Relaxed crystal structures

Gd3Pd2 (P4/mbm), relaxed in r2SCAN:
{"group": "P4/mbm", "cell": {"a": 8.002, "c": 3.84}, "sites": [["Gd", "2a", 0, 0, 0], ["Gd", "4h", 0.1614, 0.6614, 0.5], ["Pd", "4g", 0.3715, 0.8715, 0]]}

Gd5Pd2Bi (I4/mcm), relaxed in r2SCAN:
{"group": "I4/mcm", "cell": {"a": 7.865, "c": 14.025}, "sites": [["Gd", "4c", 0, 0, 0], ["Gd", "16l", 0.1602, 0.6602, 0.1383], ["Bi", "4a", 0, 0, 0.25], ["Pd", "8h", 0.3701, 0.8701, 0]]}

Gd5Pd2Bi (I4/mcm), relaxed in PBE:
{"group": "I4/mcm", "cell": {"a": 8, "c": 13.685}, "sites": [["Gd", "4c", 0, 0, 0], ["Gd", "16l", 0.1565, 0.6565, 0.1393], ["Bi", "4a", 0, 0, 0.25], ["Pd", "8h", 0.365, 0.865, 0]]}

Gd6PdGa2 (Immm), relaxed in r2SCAN:
{"group": "Immm", "cell": {"a": 9.323, "b": 9.779, "c": 10.742}, "sites": [["Gd", "8n", 0.2858, 0.1816, 0], ["Gd", "8m", 0.3018, 0, 0.3264], ["Gd", "8l", 0, 0.1853, 0.2412], ["Pd", "4j", 0.5, 0, 0.1286], ["Ga", "4g", 0, 0.3401, 0], ["Ga", "2c", 0.5, 0.5, 0], ["Ga", "2a", 0, 0, 0]]}

Gd6PdAl2 (Immm), relaxed in r2SCAN:
{"group": "Immm", "cell": {"a": 9.454, "b": 9.671, "c": 10.921}, "sites": [["Gd", "8n", 0.2895, 0.1853, 0], ["Gd", "8m", 0.299, 0, 0.3192], ["Gd", "8l", 0, 0.1873, 0.2417], ["Pd", "4j", 0.5, 0, 0.1267], ["Al", "4g", 0, 0.3458, 0], ["Al", "2c", 0.5, 0.5, 0], ["Al", "2a", 0, 0, 0]]}

Gd6PdGaAl (Immm), relaxed in r2SCAN:
{"group": "Immm", "cell": {"a": 9.41, "b": 9.43, "c": 11.052}, "sites": [["Gd", "8n", 0.2891, 0.1906, 0], ["Gd", "8m", 0.2942, 0, 0.3209], ["Gd", "8l", 0, 0.1933, 0.239], ["Pd", "4j", 0.5, 0, 0.1255], ["Al", "4g", 0, 0.3524, 0], ["Ga", "2c", 0.5, 0.5, 0], ["Ga", "2a", 0, 0, 0]]}

Gd6PdGa3 (Immm), relaxed in r2SCAN:
{"group": "Immm", "cell": {"a": 11.215, "b": 10.791, "c": 8.503}, "sites": [["Gd", "8n", 0.2496, 0.2411, 0], ["Gd", "8l", 0, 0.1675, 0.248], ["Gd", "8m", 0.3294, 0, 0.2577], ["Pd", "4e", 0.1236, 0, 0], ["Ga", "4f", 0.378, 0.5, 0], ["Ga", "4g", 0, 0.3779, 0], ["Ga", "4h", 0, 0.3819, 0.5]]}

Gd6PdAl3 (Immm), relaxed in r2SCAN:
{"group": "Immm", "cell": {"a": 11.691, "b": 11.636, "c": 7.838}, "sites": [["Gd", "8n", 0.253, 0.2534, 0], ["Gd", "8l", 0, 0.1643, 0.2324], ["Gd", "8m", 0.3198, 0, 0.2391], ["Pd", "4e", 0.1226, 0, 0], ["Al", "4f", 0.3834, 0.5, 0], ["Al", "4g", 0, 0.3846, 0], ["Al", "4h", 0, 0.3767, 0.5]]}

Gd6PdZn3 (Immm), relaxed in r2SCAN:
{"group": "Immm", "cell": {"a": 11.397, "b": 11.376, "c": 7.949}, "sites": [["Gd", "8n", 0.2552, 0.2536, 0], ["Gd", "8l", 0, 0.1649, 0.2323], ["Gd", "8m", 0.325, 0, 0.2419], ["Pd", "4e", 0.1254, 0, 0], ["Zn", "4f", 0.3828, 0.5, 0], ["Zn", "4g", 0, 0.3848, 0], ["Zn", "4h", 0, 0.3758, 0.5]]}

Gd6PdGa3 (C2/m), relaxed in r2SCAN:
{"group": "C2/m", "cell": {"a": 11.697, "b": 11.575, "c": 7.443, "beta": 90.52}, "sites": [["Gd", "4i", 0.3497, 0, 0.0017], ["Gd", "4h", 0, 0.148, 0.5], ["Gd", "4g", 0, 0.1979, 0], ["Gd", "4i", 0.292, 0, 0.4905], ["Gd", "8j", 0.2506, 0.2518, 0.248], ["Pd", "4i", 0.1141, 0, 0.1802], ["Ga", "4i", 0.12, 0, 0.8003], ["Ga", "8j", 0.5012, 0.1183, 0.3079]]}

Gd6PdGa3 (Amm2), relaxed in r2SCAN:
{"group": "Amm2", "cell": {"a": 4.235, "b": 10.901, "c": 11.151}, "sites": [["Gd", "4d", 0, 0.2404, 0.25], ["Gd", "4e", 0.5, 0.1697, -0.0002], ["Gd", "2b", 0.5, 0, 0.3348], ["Gd", "2b", 0.5, 0, 0.6751], ["Pd", "2a", 0, 0, 0.1153], ["Ga", "2a", 0, 0, 0.8762], ["Ga", "4d", 0, 0.3807, 0.0042]]}

Gd6PdGa3 (Cm), relaxed in r2SCAN:
{"group": "Cm", "cell": {"a": 14.005, "b": 4.025, "c": 9.988, "beta": 111.44}, "sites": [["Gd", "2a", 0.132, 0, 0.997], ["Gd", "2a", 0.8507, 0, 0.0038], ["Gd", "2a", 0.3854, 0, 0.321], ["Gd", "2a", 0.5879, 0, 0.6712], ["Gd", "2a", 0.1309, 0, 0.3822], ["Gd", "2a", 0.855, 0, 0.621], ["Ga", "2a", 0.525, 0, 0.141], ["Ga", "2a", 0.4565, 0, 0.8605], ["Pd", "2a", 0.7278, 0, 0.2464], ["Ga", "2a", 0.2533, 0, 0.7593]]}
